Relaxed structures: W(110) on Mo-ended MoC(0001) (tungsten carbide structure)

The metal film is strained to fit the substrate, and the learned potential PET-MAD placed it. DFT then relaxed the substrate's upper half and the film's two nearest planes, with the rest of the film rigid.

The substrate's slab alone (39 C and 39 Mo atoms), relaxed in r2SCAN+rVV10:
78
Lattice="5.8119 5.0333 0 -10.1709 7.5499 0 0 0 26.8574" pbc="T T F"
C -2.905 3.357 5.5
C 0.001 3.357 5.5
C 2.907 3.357 5.5
C -7.264 5.873 5.5
C -4.358 5.873 5.5
C -1.452 5.873 5.5
C 1.454 5.873 5.5
C 4.36 5.873 5.5
C -8.717 8.39 5.5
C -5.811 8.39 5.5
C -2.905 8.39 5.5
C 0.001 8.39 5.5
C -4.358 10.907 5.5
Mo 0 0.001 6.581
Mo -1.453 2.518 6.581
Mo 1.453 2.518 6.581
Mo -5.812 5.034 6.581
Mo -2.906 5.034 6.581
Mo 0 5.034 6.581
Mo 2.906 5.034 6.581
Mo -7.265 7.551 6.581
Mo -4.359 7.551 6.581
Mo -1.453 7.551 6.581
Mo 1.453 7.551 6.581
Mo -5.812 10.068 6.581
Mo -2.906 10.068 6.581
C -2.906 3.356 8.069
C 0 3.356 8.069
C 2.906 3.356 8.069
C -7.265 5.872 8.069
C -4.359 5.872 8.069
C -1.453 5.872 8.069
C 1.453 5.872 8.069
C 4.359 5.872 8.069
C -8.718 8.389 8.069
C -5.812 8.389 8.069
C -2.906 8.389 8.069
C 0 8.389 8.069
C -4.359 10.905 8.069
Mo 0 0 9.434
Mo -1.453 2.517 9.434
Mo 1.453 2.517 9.434
Mo -5.812 5.034 9.434
Mo -2.906 5.034 9.434
Mo 0 5.034 9.434
Mo 2.906 5.034 9.434
Mo -7.265 7.55 9.434
Mo -4.359 7.55 9.434
Mo -1.453 7.55 9.434
Mo 1.453 7.55 9.434
Mo -5.812 10.067 9.434
Mo -2.906 10.067 9.434
C -2.907 3.356 10.896
C -0.001 3.356 10.896
C 2.905 3.356 10.896
C -7.266 5.873 10.896
C -4.36 5.873 10.896
C -1.454 5.873 10.896
C 1.452 5.873 10.896
C 4.358 5.873 10.896
C -8.719 8.39 10.896
C -5.813 8.39 10.896
C -2.907 8.39 10.896
C -0.001 8.39 10.896
C -4.36 10.906 10.896
Mo 0 0.001 12.216
Mo -1.453 2.517 12.216
Mo 1.453 2.517 12.216
Mo -5.812 5.034 12.216
Mo -2.906 5.034 12.216
Mo 0 5.034 12.216
Mo 2.906 5.034 12.216
Mo -7.265 7.551 12.216
Mo -4.359 7.551 12.216
Mo -1.453 7.551 12.216
Mo 1.453 7.551 12.216
Mo -5.812 10.067 12.216
Mo -2.906 10.067 12.216

The strained film alone (56 W atoms), relaxed in r2SCAN+rVV10:
56
Lattice="5.8119 5.0333 0 -10.1709 7.5499 0 0 0 26.8574" pbc="T T F"
W -1.315 1.251 14.409
W 1.799 1.611 14.409
W -3.079 3.228 14.409
W 0.034 3.588 14.409
W 3.148 3.948 14.409
W -4.843 5.206 14.409
W -1.73 5.565 14.409
W 1.384 5.925 14.409
W -6.608 7.183 14.409
W -3.494 7.543 14.409
W -0.381 7.902 14.409
W -5.259 9.52 14.409
W -2.145 9.88 14.409
W -3.909 11.857 14.409
W 0.251 1.431 16.616
W -1.514 3.409 16.616
W 1.6 3.768 16.616
W 4.713 4.128 16.616
W -6.391 5.027 16.616
W -3.278 5.386 16.616
W -0.164 5.746 16.616
W 2.949 6.105 16.616
W -8.156 7.004 16.616
W -5.042 7.363 16.616
W -1.929 7.723 16.616
W 1.185 8.082 16.616
W -6.807 9.341 16.616
W -3.693 9.7 16.616
W -1.306 1.251 18.897
W 1.808 1.61 18.897
W -3.07 3.228 18.897
W 0.043 3.588 18.897
W 3.157 3.947 18.897
W -4.834 5.206 18.897
W -1.721 5.565 18.897
W 1.393 5.925 18.897
W -6.599 7.183 18.897
W -3.485 7.543 18.897
W -0.372 7.902 18.897
W -5.25 9.52 18.897
W -2.136 9.879 18.897
W -3.9 11.857 18.897
W 0.251 1.431 21.133
W -1.513 3.408 21.133
W 1.6 3.768 21.133
W 4.714 4.127 21.133
W -6.391 5.026 21.133
W -3.278 5.385 21.133
W -0.164 5.745 21.133
W 2.949 6.104 21.133
W -8.155 7.003 21.133
W -5.042 7.363 21.133
W -1.928 7.722 21.133
W 1.185 8.082 21.133
W -6.806 9.34 21.133
W -3.693 9.7 21.133
